Relaxed surfaces of Mo15S19 (P63/m)

Miller indices refer to the conventional cell with roughly a = 9.2 Å, c = 19.0 Å. A slab's termination, or an adsorbate's site, needn't be the most stable one. Unless it was free, the lattice is the bulk crystal's, which may come from another functional.

A (10-10) slab with C added as an adsorbate (1 C, 30 Mo and 38 S atoms), relaxed in RPBE with the first 50 atoms held:
69
Lattice="9.4067 0 0 0 19.2723 0 0 0 25.0954" pbc="T T F"
S 8.21 14.454 6.014
S 1.526 12.338 6.238
S 1.526 16.571 6.238
Mo 8.759 12.255 7.248
Mo 0.993 14.454 7.23
Mo 8.759 16.653 7.248
S 6.536 12.365 8.277
S 6.536 16.543 8.277
S 0.008 10.312 8.473
Mo 7.87 14.454 8.481
S 0.008 18.597 8.473
Mo 1.646 12.128 8.671
Mo 1.646 16.78 8.671
S 3.489 10.57 8.807
S 2.876 14.454 8.793
S 3.489 18.339 8.807
S 6.357 0.928 9.005
S 6.357 8.708 9.005
Mo 8.52 12.165 9.799
Mo 8.52 16.743 9.799
Mo 4.107 1.106 9.986
Mo 4.107 8.53 9.986
Mo 0.724 14.454 9.982
Mo 5.618 10.78 10.06
Mo 5.618 18.128 10.06
S 7.846 14.454 10.931
S 1.858 0.983 11.039
S 1.858 8.654 11.039
S 1.148 12.362 11.076
S 1.148 16.546 11.076
Mo 3.05 10.855 11.192
Mo 3.05 18.053 11.192
S 4.789 3.025 11.278
S 4.789 6.611 11.278
S 4.618 12.661 11.317
S 4.618 16.247 11.317
Mo 6.356 1.219 11.403
Mo 6.356 8.417 11.403
S 8.259 2.726 11.519
S 8.259 6.91 11.519
S 7.548 10.619 11.556
S 7.548 18.29 11.556
S 1.561 4.818 11.665
Mo 3.788 1.144 12.536
Mo 3.788 8.492 12.536
Mo 8.683 4.818 12.614
Mo 5.3 10.742 12.609
Mo 5.3 18.166 12.609
Mo 0.886 2.529 12.796
Mo 0.886 7.107 12.796
S 3.053 10.566 13.59
S 3.067 18.326 13.592
S 5.88 0.961 13.795
S 6.544 4.849 13.836
S 5.929 8.693 13.792
Mo 7.727 2.597 13.949
Mo 7.81 7.1 13.997
Mo 1.593 4.816 14.094
S 9.404 8.943 14.136
S 2.904 2.746 14.279
S 2.84 6.938 14.319
S 0.517 0.232 15.232
C 8.56 1.267 15.178
Mo 8.553 4.751 15.316
Mo 0.774 2.623 15.447
Mo 0.589 6.986 15.376
S 7.807 6.809 16.419
S 7.932 2.384 16.508
S 1.296 4.801 16.567

A (10-10) slab with C added as an adsorbate (1 C, 30 Mo and 38 S atoms), relaxed in RPBE with the first 50 atoms held:
69
Lattice="9.4067 0 0 0 19.2723 0 0 0 25.0954" pbc="T T F"
S 8.21 14.454 6.014
S 1.526 12.338 6.238
S 1.526 16.571 6.238
Mo 8.759 12.255 7.248
Mo 0.993 14.454 7.23
Mo 8.759 16.653 7.248
S 6.536 12.365 8.277
S 6.536 16.543 8.277
S 0.008 10.312 8.473
Mo 7.87 14.454 8.481
S 0.008 18.597 8.473
Mo 1.646 12.128 8.671
Mo 1.646 16.78 8.671
S 3.489 10.57 8.807
S 2.876 14.454 8.793
S 3.489 18.339 8.807
S 6.357 0.928 9.005
S 6.357 8.708 9.005
Mo 8.52 12.165 9.799
Mo 8.52 16.743 9.799
Mo 4.107 1.106 9.986
Mo 4.107 8.53 9.986
Mo 0.724 14.454 9.982
Mo 5.618 10.78 10.06
Mo 5.618 18.128 10.06
S 7.846 14.454 10.931
S 1.858 0.983 11.039
S 1.858 8.654 11.039
S 1.148 12.362 11.076
S 1.148 16.546 11.076
Mo 3.05 10.855 11.192
Mo 3.05 18.053 11.192
S 4.789 3.025 11.278
S 4.789 6.611 11.278
S 4.618 12.661 11.317
S 4.618 16.247 11.317
Mo 6.356 1.219 11.403
Mo 6.356 8.417 11.403
S 8.259 2.726 11.519
S 8.259 6.91 11.519
S 7.548 10.619 11.556
S 7.548 18.29 11.556
S 1.561 4.818 11.665
Mo 3.788 1.144 12.536
Mo 3.788 8.492 12.536
Mo 8.683 4.818 12.614
Mo 5.3 10.742 12.609
Mo 5.3 18.166 12.609
Mo 0.886 2.529 12.796
Mo 0.886 7.107 12.796
C 3.086 18.189 13.101
S 3.05 10.565 13.59
S 5.927 0.936 13.773
S 6.533 4.801 13.812
S 5.918 8.703 13.789
Mo 7.775 2.489 13.924
Mo 7.759 7.14 13.923
S 0.011 0.67 14.124
Mo 1.535 4.819 14.112
S 9.392 8.959 14.122
S 2.894 2.739 14.305
S 2.873 6.909 14.319
S 3.567 18.218 14.653
Mo 0.665 2.627 15.346
Mo 0.65 7.015 15.346
Mo 8.417 4.812 15.372
S 7.902 2.686 16.358
S 7.883 6.931 16.355
S 1.206 4.819 16.583

A (10-10) slab with C added as an adsorbate (1 C, 30 Mo and 38 S atoms), relaxed in RPBE with the first 50 atoms held:
69
Lattice="9.4067 0 0 0 19.2723 0 0 0 25.0954" pbc="T T F"
S 8.21 14.454 6.014
S 1.526 12.338 6.238
S 1.526 16.571 6.238
Mo 8.759 12.255 7.248
Mo 0.993 14.454 7.23
Mo 8.759 16.653 7.248
S 6.536 12.365 8.277
S 6.536 16.543 8.277
S 0.008 10.312 8.473
Mo 7.87 14.454 8.481
S 0.008 18.597 8.473
Mo 1.646 12.128 8.671
Mo 1.646 16.78 8.671
S 3.489 10.57 8.807
S 2.876 14.454 8.793
S 3.489 18.339 8.807
S 6.357 0.928 9.005
S 6.357 8.708 9.005
Mo 8.52 12.165 9.799
Mo 8.52 16.743 9.799
Mo 4.107 1.106 9.986
Mo 4.107 8.53 9.986
Mo 0.724 14.454 9.982
Mo 5.618 10.78 10.06
Mo 5.618 18.128 10.06
S 7.846 14.454 10.931
S 1.858 0.983 11.039
S 1.858 8.654 11.039
S 1.148 12.362 11.076
S 1.148 16.546 11.076
Mo 3.05 10.855 11.192
Mo 3.05 18.053 11.192
S 4.789 3.025 11.278
S 4.789 6.611 11.278
S 4.618 12.661 11.317
S 4.618 16.247 11.317
Mo 6.356 1.219 11.403
Mo 6.356 8.417 11.403
S 8.259 2.726 11.519
S 8.259 6.91 11.519
S 7.548 10.619 11.556
S 7.548 18.29 11.556
S 1.561 4.818 11.665
Mo 3.788 1.144 12.536
Mo 3.788 8.492 12.536
Mo 8.683 4.818 12.614
Mo 5.3 10.742 12.609
Mo 5.3 18.166 12.609
Mo 0.886 2.529 12.796
Mo 0.886 7.107 12.796
S 3.054 10.575 13.594
S 3.055 18.344 13.591
S 5.923 0.936 13.793
S 6.541 4.919 13.823
S 5.866 8.657 13.81
C 0.175 8.456 13.911
Mo 7.833 2.475 13.97
S 0.021 0.648 14.094
Mo 1.562 4.854 14.121
Mo 7.762 7.105 14.163
S 2.856 2.74 14.299
S 2.825 6.946 14.393
S 8.927 9.232 15.209
Mo 8.49 4.759 15.337
Mo 0.621 2.576 15.364
Mo 0.564 6.937 15.584
S 7.838 2.661 16.397
S 1.253 4.787 16.587
S 7.741 6.685 16.572

A (10-10) slab with Cl added as an adsorbate (1 Cl, 60 Mo and 76 S atoms), relaxed in RPBE with the first 68 atoms held:
137
Lattice="9.4067 0 0 0 19.2723 0 0 0 33.2419" pbc="T T F"
S 8.287 14.454 6.02
S 1.688 12.365 6.209
S 1.688 16.543 6.209
Mo 8.91 12.245 7.205
Mo 8.91 16.664 7.205
Mo 1.027 14.454 7.275
S 6.686 12.35 8.234
S 6.686 16.558 8.234
S 0.087 10.314 8.486
Mo 7.937 14.454 8.485
S 0.087 18.594 8.486
Mo 1.674 12.172 8.647
Mo 1.674 16.737 8.647
S 3.597 10.603 8.74
S 3.597 18.306 8.74
S 2.918 14.454 8.835
S 6.349 0.917 8.946
S 6.349 8.719 8.946
Mo 8.583 12.148 9.831
Mo 8.583 16.761 9.831
Mo 4.17 1.059 10.002
Mo 4.17 8.577 10.002
Mo 5.727 10.839 9.998
Mo 0.784 14.454 10.045
Mo 5.727 18.069 9.998
S 7.881 14.454 10.922
S 1.942 0.973 11.065
S 1.942 8.663 11.065
S 1.231 12.348 11.104
S 1.231 16.561 11.104
Mo 3.186 10.823 11.168
S 4.725 12.667 11.192
S 4.725 16.241 11.192
Mo 3.186 18.086 11.168
S 4.75 3.013 11.306
S 4.75 6.623 11.306
Mo 6.33 1.176 11.404
Mo 6.33 8.46 11.404
S 8.253 2.744 11.478
S 8.253 6.893 11.478
S 7.598 10.569 11.492
S 7.598 18.34 11.492
S 1.604 4.818 11.665
Mo 3.815 1.21 12.619
Mo 8.74 4.818 12.638
Mo 3.815 8.426 12.619
Mo 0.913 2.498 12.748
Mo 0.913 7.138 12.748
Mo 5.399 10.816 12.683
Mo 5.399 18.092 12.683
S 3.126 10.541 13.619
S 3.126 18.367 13.619
S 5.938 0.934 13.83
S 6.59 4.818 13.83
S 5.938 8.702 13.83
Mo 7.849 2.504 13.899
Mo 7.849 7.132 13.899
S 0.013 0.659 14.028
S 0.013 8.977 14.028
Mo 1.589 4.818 14.119
S 3.44 14.454 14.165
S 2.837 2.76 14.29
S 2.837 6.876 14.29
S 6.309 12.393 14.397
S 6.309 16.516 14.397
Mo 8.556 4.818 15.336
Mo 4.017 12.145 15.294
Mo 4.017 16.763 15.294
Mo 0.684 7.122 15.448
Mo 5.548 14.455 15.414
Mo 0.69 2.5 15.456
S 7.799 2.758 16.327
S 7.801 6.881 16.344
S 1.864 12.381 16.456
S 1.887 16.529 16.468
S 1.266 4.82 16.575
Mo 3.108 14.442 16.624
S 4.691 10.292 16.703
S 4.677 18.604 16.738
Mo 6.262 12.134 16.845
Mo 6.245 16.762 16.848
S 8.165 10.559 16.925
S 7.522 14.452 16.911
S 8.172 18.318 16.903
S 1.575 0.901 17.118
S 1.597 8.714 17.127
Mo 8.725 1.179 17.979
Mo 3.796 12.131 17.991
Mo 3.778 16.754 18.03
Mo 8.717 8.443 18.071
Mo 0.889 10.814 18.134
Mo 5.378 14.46 18.113
Mo 0.883 18.05 18.148
S 3.098 14.446 19.076
S 6.588 0.916 19.182
S 6.511 8.669 19.256
Mo 7.76 10.8 19.335
S 5.86 12.38 19.265
S 5.892 16.527 19.275
S 9.395 2.994 19.392
S 9.334 12.619 19.445
S 0.052 16.172 19.389
Mo 7.873 18.087 19.358
S 0.017 6.57 19.517
Mo 1.546 1.1 19.581
S 3.469 2.659 19.617
S 3.478 6.844 19.634
Mo 1.564 8.392 19.559
S 2.783 10.572 19.664
S 6.209 4.761 19.784
S 2.749 18.215 19.758
Mo 8.541 1.119 20.677
Mo 3.917 4.744 20.717
Mo 8.428 8.415 20.72
Mo 0.547 10.659 20.726
Mo 5.57 2.465 20.88
Mo 5.526 7.044 20.917
Mo 0.559 17.856 20.956
S 7.756 10.515 21.773
S 7.806 18.386 21.821
S 1.783 4.71 21.923
S 1.225 0.756 21.991
Mo 3.053 2.386 22.018
S 1.141 8.628 21.977
Mo 3.016 7.04 22.065
S 4.696 0.587 22.185
Mo 6.175 4.745 22.231
S 4.62 8.872 22.274
S 7.525 2.664 22.419
S 7.476 6.843 22.471
Cl 1.002 16.307 22.649
Mo 5.313 2.516 23.455
Mo 3.662 4.695 23.478
Mo 5.255 6.921 23.497
S 3.137 2.562 24.463
S 3.071 6.796 24.494
S 5.844 4.717 24.697

A (10-10) slab (60 Mo and 76 S atoms), relaxed in RPBE with the first 68 atoms held:
136
Lattice="9.4067 0 0 0 19.2723 0 0 0 33.2419" pbc="T T F"
S 8.287 14.454 6.02
S 1.688 12.365 6.209
S 1.688 16.543 6.209
Mo 8.91 12.245 7.205
Mo 8.91 16.664 7.205
Mo 1.027 14.454 7.275
S 6.686 12.35 8.234
S 6.686 16.558 8.234
S 0.087 10.314 8.486
Mo 7.937 14.454 8.485
S 0.087 18.594 8.486
Mo 1.674 12.172 8.647
Mo 1.674 16.737 8.647
S 3.597 10.603 8.74
S 3.597 18.306 8.74
S 2.918 14.454 8.835
S 6.349 0.917 8.946
S 6.349 8.719 8.946
Mo 8.583 12.148 9.831
Mo 8.583 16.761 9.831
Mo 4.17 1.059 10.002
Mo 4.17 8.577 10.002
Mo 5.727 10.839 9.998
Mo 0.784 14.454 10.045
Mo 5.727 18.069 9.998
S 7.881 14.454 10.922
S 1.942 0.973 11.065
S 1.942 8.663 11.065
S 1.231 12.348 11.104
S 1.231 16.561 11.104
Mo 3.186 10.823 11.168
S 4.725 12.667 11.192
S 4.725 16.241 11.192
Mo 3.186 18.086 11.168
S 4.75 3.013 11.306
S 4.75 6.623 11.306
Mo 6.33 1.176 11.404
Mo 6.33 8.46 11.404
S 8.253 2.744 11.478
S 8.253 6.893 11.478
S 7.598 10.569 11.492
S 7.598 18.34 11.492
S 1.604 4.818 11.665
Mo 3.815 1.21 12.619
Mo 8.74 4.818 12.638
Mo 3.815 8.426 12.619
Mo 0.913 2.498 12.748
Mo 0.913 7.138 12.748
Mo 5.399 10.816 12.683
Mo 5.399 18.092 12.683
S 3.126 10.541 13.619
S 3.126 18.367 13.619
S 5.938 0.934 13.83
S 6.59 4.818 13.83
S 5.938 8.702 13.83
Mo 7.849 2.504 13.899
Mo 7.849 7.132 13.899
S 0.013 0.659 14.028
S 0.013 8.977 14.028
Mo 1.589 4.818 14.119
S 3.44 14.454 14.165
S 2.837 2.76 14.29
S 2.837 6.876 14.29
S 6.309 12.393 14.397
S 6.309 16.516 14.397
Mo 8.556 4.818 15.336
Mo 4.017 12.145 15.294
Mo 4.017 16.763 15.294
Mo 5.555 14.454 15.403
Mo 0.688 2.498 15.454
Mo 0.688 7.126 15.45
S 7.792 2.772 16.329
S 7.803 6.88 16.344
S 1.874 12.396 16.461
S 1.884 16.521 16.475
S 1.266 4.82 16.575
Mo 3.126 14.456 16.63
S 4.695 10.296 16.709
S 4.679 18.611 16.733
Mo 6.263 12.142 16.844
Mo 6.248 16.762 16.844
S 8.173 10.566 16.915
S 7.522 14.462 16.907
S 8.169 18.344 16.908
S 1.549 0.892 17.134
S 1.582 8.718 17.13
Mo 8.704 1.192 18.002
Mo 3.802 12.132 17.999
Mo 3.806 16.77 18.023
Mo 8.712 8.449 18.07
Mo 0.892 10.833 18.122
Mo 5.383 14.464 18.112
Mo 0.88 18.048 18.161
S 3.114 14.444 19.086
S 6.557 0.959 19.226
S 6.508 8.688 19.261
Mo 7.778 10.801 19.338
S 5.869 12.384 19.269
S 5.894 16.542 19.279
S 9.357 12.635 19.432
Mo 7.864 18.138 19.38
S 9.28 3.002 19.494
S 0.041 16.23 19.509
Mo 1.448 1.104 19.615
S 9.387 6.591 19.554
S 3.463 6.879 19.644
Mo 1.522 8.43 19.581
S 3.438 2.644 19.679
S 2.768 10.592 19.671
S 6.21 4.785 19.818
S 2.741 18.226 19.756
Mo 3.9 4.769 20.703
Mo 0.537 10.68 20.736
Mo 8.42 1.173 20.772
Mo 8.388 8.422 20.751
Mo 5.529 2.487 20.922
Mo 5.517 7.094 20.909
Mo 0.547 18.115 20.861
S 7.763 10.546 21.795
S 1.775 4.791 21.928
S 7.816 18.318 21.882
S 1.111 8.658 22.005
S 1.13 0.881 22.07
Mo 3.011 2.51 22.147
Mo 3.027 7.072 22.11
S 4.614 0.658 22.256
Mo 6.166 4.791 22.258
S 4.618 8.929 22.254
S 7.416 2.671 22.519
S 7.418 6.903 22.501
Mo 5.184 2.599 23.546
Mo 3.679 4.799 23.48
Mo 5.196 7 23.542
S 3.009 6.889 24.546
S 2.999 2.723 24.574
S 5.83 4.797 24.722

A (10-10) slab with H added as an adsorbate (1 H, 60 Mo and 76 S atoms), relaxed in RPBE with the first 68 atoms held:
137
Lattice="9.4067 0 0 0 19.2723 0 0 0 33.2419" pbc="T T F"
S 8.287 14.454 6.02
S 1.688 12.365 6.209
S 1.688 16.543 6.209
Mo 8.91 12.245 7.205
Mo 8.91 16.664 7.205
Mo 1.027 14.454 7.275
S 6.686 12.35 8.234
S 6.686 16.558 8.234
S 0.087 10.314 8.486
Mo 7.937 14.454 8.485
S 0.087 18.594 8.486
Mo 1.674 12.172 8.647
Mo 1.674 16.737 8.647
S 3.597 10.603 8.74
S 3.597 18.306 8.74
S 2.918 14.454 8.835
S 6.349 0.917 8.946
S 6.349 8.719 8.946
Mo 8.583 12.148 9.831
Mo 8.583 16.761 9.831
Mo 4.17 1.059 10.002
Mo 4.17 8.577 10.002
Mo 5.727 10.839 9.998
Mo 0.784 14.454 10.045
Mo 5.727 18.069 9.998
S 7.881 14.454 10.922
S 1.942 0.973 11.065
S 1.942 8.663 11.065
S 1.231 12.348 11.104
S 1.231 16.561 11.104
Mo 3.186 10.823 11.168
S 4.725 12.667 11.192
S 4.725 16.241 11.192
Mo 3.186 18.086 11.168
S 4.75 3.013 11.306
S 4.75 6.623 11.306
Mo 6.33 1.176 11.404
Mo 6.33 8.46 11.404
S 8.253 2.744 11.478
S 8.253 6.893 11.478
S 7.598 10.569 11.492
S 7.598 18.34 11.492
S 1.604 4.818 11.665
Mo 3.815 1.21 12.619
Mo 8.74 4.818 12.638
Mo 3.815 8.426 12.619
Mo 0.913 2.498 12.748
Mo 0.913 7.138 12.748
Mo 5.399 10.816 12.683
Mo 5.399 18.092 12.683
S 3.126 10.541 13.619
S 3.126 18.367 13.619
S 5.938 0.934 13.83
S 6.59 4.818 13.83
S 5.938 8.702 13.83
Mo 7.849 2.504 13.899
Mo 7.849 7.132 13.899
S 0.013 0.659 14.028
S 0.013 8.977 14.028
Mo 1.589 4.818 14.119
S 3.44 14.454 14.165
S 2.837 2.76 14.29
S 2.837 6.876 14.29
S 6.309 12.393 14.397
S 6.309 16.516 14.397
Mo 8.556 4.818 15.336
Mo 4.017 12.145 15.294
Mo 4.017 16.763 15.294
Mo 5.553 14.453 15.399
Mo 0.693 2.503 15.459
Mo 0.692 7.128 15.452
S 7.808 2.756 16.337
S 7.812 6.888 16.344
S 1.878 12.413 16.467
S 1.876 16.547 16.51
S 1.266 4.822 16.577
Mo 3.129 14.475 16.632
S 4.714 10.302 16.701
S 4.678 18.607 16.718
Mo 6.284 12.143 16.836
Mo 6.231 16.735 16.836
S 8.19 10.578 16.916
S 7.531 14.465 16.888
S 8.14 18.35 16.97
S 1.622 8.725 17.123
S 1.598 0.934 17.175
Mo 8.741 1.211 18.049
Mo 3.824 12.148 17.988
Mo 3.842 16.758 18.014
Mo 8.746 8.458 18.054
Mo 0.918 10.834 18.133
Mo 5.404 14.474 18.113
Mo 0.891 18.118 18.25
S 3.129 14.453 19.085
S 6.557 8.718 19.246
S 6.615 0.92 19.271
Mo 7.8 10.842 19.319
S 5.891 12.396 19.26
S 5.906 16.531 19.308
S 0.039 3.025 19.45
S 9.372 12.66 19.44
Mo 7.906 18.132 19.371
S 0.061 6.608 19.507
Mo 1.605 1.199 19.626
S 3.54 6.91 19.647
Mo 1.602 8.431 19.563
S 0.001 16.255 19.618
S 3.561 2.724 19.662
S 2.818 10.606 19.664
S 2.868 18.316 19.742
S 6.286 4.823 19.822
Mo 8.578 1.136 20.745
Mo 3.989 4.822 20.737
Mo 8.479 8.473 20.707
Mo 0.591 10.707 20.723
Mo 0.698 18.158 20.842
Mo 5.624 2.542 20.942
Mo 5.593 7.119 20.925
H 7.009 17.598 21.528
S 7.798 10.578 21.76
S 1.277 0.915 22.046
S 1.863 4.808 21.959
S 1.195 8.689 21.978
Mo 3.12 2.529 22.111
Mo 3.09 7.124 22.087
S 8.004 18.351 22.119
S 4.736 0.693 22.281
Mo 6.247 4.833 22.265
S 4.686 8.968 22.257
S 7.585 2.745 22.48
S 7.544 6.929 22.48
Mo 5.369 2.637 23.521
Mo 3.748 4.827 23.519
Mo 5.329 7.04 23.511
S 3.193 2.712 24.543
S 3.148 6.942 24.519
S 5.926 4.846 24.732

A (10-10) slab with H added as an adsorbate (1 H, 60 Mo and 76 S atoms), relaxed in RPBE with the first 68 atoms held:
137
Lattice="9.4067 0 0 0 19.2723 0 0 0 33.2419" pbc="T T F"
S 8.287 14.454 6.02
S 1.688 12.365 6.209
S 1.688 16.543 6.209
Mo 8.91 12.245 7.205
Mo 8.91 16.664 7.205
Mo 1.027 14.454 7.275
S 6.686 12.35 8.234
S 6.686 16.558 8.234
S 0.087 10.314 8.486
Mo 7.937 14.454 8.485
S 0.087 18.594 8.486
Mo 1.674 12.172 8.647
Mo 1.674 16.737 8.647
S 3.597 10.603 8.74
S 3.597 18.306 8.74
S 2.918 14.454 8.835
S 6.349 0.917 8.946
S 6.349 8.719 8.946
Mo 8.583 12.148 9.831
Mo 8.583 16.761 9.831
Mo 4.17 1.059 10.002
Mo 4.17 8.577 10.002
Mo 5.727 10.839 9.998
Mo 0.784 14.454 10.045
Mo 5.727 18.069 9.998
S 7.881 14.454 10.922
S 1.942 0.973 11.065
S 1.942 8.663 11.065
S 1.231 12.348 11.104
S 1.231 16.561 11.104
Mo 3.186 10.823 11.168
S 4.725 12.667 11.192
S 4.725 16.241 11.192
Mo 3.186 18.086 11.168
S 4.75 3.013 11.306
S 4.75 6.623 11.306
Mo 6.33 1.176 11.404
Mo 6.33 8.46 11.404
S 8.253 2.744 11.478
S 8.253 6.893 11.478
S 7.598 10.569 11.492
S 7.598 18.34 11.492
S 1.604 4.818 11.665
Mo 3.815 1.21 12.619
Mo 8.74 4.818 12.638
Mo 3.815 8.426 12.619
Mo 0.913 2.498 12.748
Mo 0.913 7.138 12.748
Mo 5.399 10.816 12.683
Mo 5.399 18.092 12.683
S 3.126 10.541 13.619
S 3.126 18.367 13.619
S 5.938 0.934 13.83
S 6.59 4.818 13.83
S 5.938 8.702 13.83
Mo 7.849 2.504 13.899
Mo 7.849 7.132 13.899
S 0.013 0.659 14.028
S 0.013 8.977 14.028
Mo 1.589 4.818 14.119
S 3.44 14.454 14.165
S 2.837 2.76 14.29
S 2.837 6.876 14.29
S 6.309 12.393 14.397
S 6.309 16.516 14.397
Mo 8.556 4.818 15.336
Mo 4.017 12.145 15.294
Mo 4.017 16.763 15.294
Mo 5.56 14.454 15.399
Mo 0.691 2.499 15.456
Mo 0.689 7.139 15.453
S 7.798 2.771 16.328
S 7.795 6.867 16.326
S 1.883 12.374 16.479
S 1.89 16.516 16.482
S 1.269 4.817 16.575
Mo 3.137 14.448 16.634
S 4.686 10.297 16.726
S 4.696 18.613 16.723
Mo 6.264 12.14 16.843
Mo 6.262 16.766 16.84
S 8.162 10.568 16.933
S 7.536 14.452 16.888
S 8.187 18.349 16.91
S 1.564 0.904 17.133
S 1.576 8.714 17.145
Mo 8.721 1.202 18.005
Mo 8.716 8.452 17.988
Mo 3.82 12.141 18.012
Mo 3.825 16.772 18.015
Mo 5.402 14.459 18.109
Mo 0.898 10.824 18.198
Mo 0.899 18.063 18.162
S 3.137 14.458 19.094
S 6.575 0.969 19.231
S 6.565 8.697 19.199
S 5.886 12.38 19.277
S 5.915 16.542 19.273
Mo 7.837 10.791 19.415
S 9.345 12.722 19.407
Mo 7.88 18.149 19.383
S 9.304 3.021 19.49
S 9.311 6.653 19.46
S 0.059 16.252 19.515
Mo 1.475 1.128 19.609
S 3.47 6.934 19.638
Mo 1.485 8.517 19.607
S 3.455 2.69 19.676
S 2.771 18.248 19.744
S 6.228 4.821 19.806
S 2.787 10.661 19.763
Mo 3.916 4.821 20.693
Mo 8.483 8.528 20.742
H 0.561 12.795 20.697
Mo 8.441 1.197 20.77
Mo 5.554 2.522 20.912
Mo 5.548 7.12 20.906
Mo 0.63 10.71 20.888
Mo 0.577 18.147 20.853
S 1.805 4.832 21.933
S 7.852 10.684 21.859
S 7.844 18.34 21.882
S 1.156 0.914 22.063
Mo 3.042 2.54 22.149
Mo 3.078 7.089 22.123
S 1.162 8.721 22.087
S 4.642 0.692 22.246
Mo 6.186 4.833 22.248
S 4.67 8.96 22.228
S 7.445 2.708 22.499
S 7.458 6.962 22.479
Mo 5.221 2.634 23.538
Mo 3.715 4.83 23.483
Mo 5.241 7.034 23.531
S 3.033 2.751 24.57
S 3.065 6.918 24.563
S 5.872 4.826 24.712

A (10-10) slab (60 Mo and 76 S atoms), relaxed in r2SCAN:
136
Lattice="9.2482 0 0 0 19.111 0 0 0 33.0085" pbc="T T F"
S 8.109 14.333 7.309
S 1.681 12.275 7.443
S 1.681 16.391 7.443
Mo 8.774 12.144 8.452
Mo 8.774 16.523 8.452
Mo 1.001 14.333 8.557
S 6.573 12.234 9.505
S 6.573 16.432 9.505
S 0.045 10.229 9.761
Mo 7.828 14.333 9.768
S 0.045 18.438 9.761
S 3.491 10.485 9.91
Mo 1.613 12.103 9.877
Mo 1.613 16.564 9.877
S 3.491 18.182 9.91
S 6.18 0.893 10.074
S 6.18 8.662 10.074
S 2.905 14.333 10.098
Mo 4.053 1.11 11.091
Mo 4.053 8.445 11.091
Mo 8.442 12.052 11.102
Mo 8.442 16.614 11.102
Mo 5.589 10.755 11.206
Mo 5.589 17.912 11.206
Mo 0.811 14.333 11.334
S 1.874 0.987 12.18
S 1.874 8.569 12.18
S 7.746 14.333 12.197
S 4.538 3.008 12.41
S 4.538 6.547 12.41
Mo 3.198 10.671 12.354
S 1.252 12.233 12.365
S 1.252 16.433 12.365
Mo 3.198 17.995 12.354
S 4.755 12.577 12.487
S 4.755 16.089 12.487
Mo 6.126 1.12 12.551
S 8.031 2.714 12.59
S 8.031 6.842 12.59
Mo 6.126 8.435 12.551
S 7.443 10.49 12.737
S 7.443 18.176 12.737
S 1.543 4.778 12.785
Mo 3.739 1.199 13.756
Mo 8.528 4.778 13.75
Mo 3.739 8.356 13.756
Mo 0.845 2.481 13.86
Mo 0.845 7.074 13.86
Mo 5.312 10.77 13.953
Mo 5.312 17.897 13.953
S 3.086 10.448 14.816
S 3.086 18.219 14.816
S 6.392 4.778 14.928
S 5.828 0.897 15.014
Mo 7.681 2.483 15.001
Mo 7.681 7.073 15.001
S 5.828 8.658 15.014
S 9.238 0.636 15.129
S 9.238 8.919 15.129
Mo 1.502 4.778 15.232
S 3.416 14.333 15.324
S 2.766 2.742 15.395
S 2.766 6.814 15.395
S 6.262 12.311 15.586
S 6.262 16.355 15.586
Mo 8.361 4.778 16.427
Mo 0.644 2.474 16.545
Mo 0.644 7.081 16.545
Mo 3.98 12.03 16.464
Mo 3.98 16.637 16.464
Mo 5.512 14.333 16.581
S 7.61 2.756 17.423
S 7.61 6.8 17.423
S 1.858 12.297 17.613
S 1.858 16.369 17.613
S 1.208 4.778 17.685
Mo 3.122 14.333 17.777
S 4.634 10.192 17.879
S 4.634 18.475 17.879
S 8.044 10.453 17.994
Mo 6.191 12.038 18.007
Mo 6.191 16.628 18.007
S 8.044 18.214 17.994
S 7.48 14.333 18.081
S 1.538 0.892 18.193
S 1.538 8.663 18.193
Mo 8.56 1.214 19.056
Mo 8.56 8.341 19.056
Mo 3.779 12.037 19.149
Mo 3.779 16.63 19.149
Mo 0.886 10.755 19.252
Mo 5.344 14.333 19.258
Mo 0.886 17.912 19.252
S 3.081 14.333 20.224
S 6.429 0.935 20.271
S 6.429 8.621 20.271
S 5.841 12.269 20.418
S 5.841 16.397 20.418
S 9.117 3.022 20.522
S 9.117 6.534 20.522
Mo 7.746 10.676 20.457
Mo 7.746 17.991 20.457
S 3.372 2.678 20.643
S 3.372 6.878 20.643
S 0.086 12.564 20.598
S 0.086 16.103 20.598
Mo 1.426 1.116 20.655
Mo 1.426 8.44 20.655
S 6.126 4.778 20.811
S 2.75 10.542 20.829
S 2.75 18.124 20.829
Mo 3.813 4.778 21.674
Mo 8.284 1.199 21.803
Mo 8.284 8.356 21.803
Mo 5.43 2.497 21.907
Mo 5.43 7.059 21.907
Mo 0.572 10.666 21.917
Mo 0.572 18.001 21.917
S 1.719 4.778 22.911
S 7.693 10.449 22.935
S 7.693 18.218 22.935
S 1.133 0.929 23.099
Mo 3.011 2.547 23.131
Mo 3.011 7.008 23.131
S 1.133 8.626 23.099
S 4.579 0.673 23.248
Mo 6.044 4.778 23.24
S 4.579 8.882 23.248
S 7.299 2.679 23.504
S 7.299 6.877 23.504
Mo 3.623 4.778 24.452
Mo 5.099 2.588 24.556
Mo 5.099 6.967 24.556
S 2.943 2.72 25.566
S 2.943 6.836 25.566
S 5.763 4.778 25.7
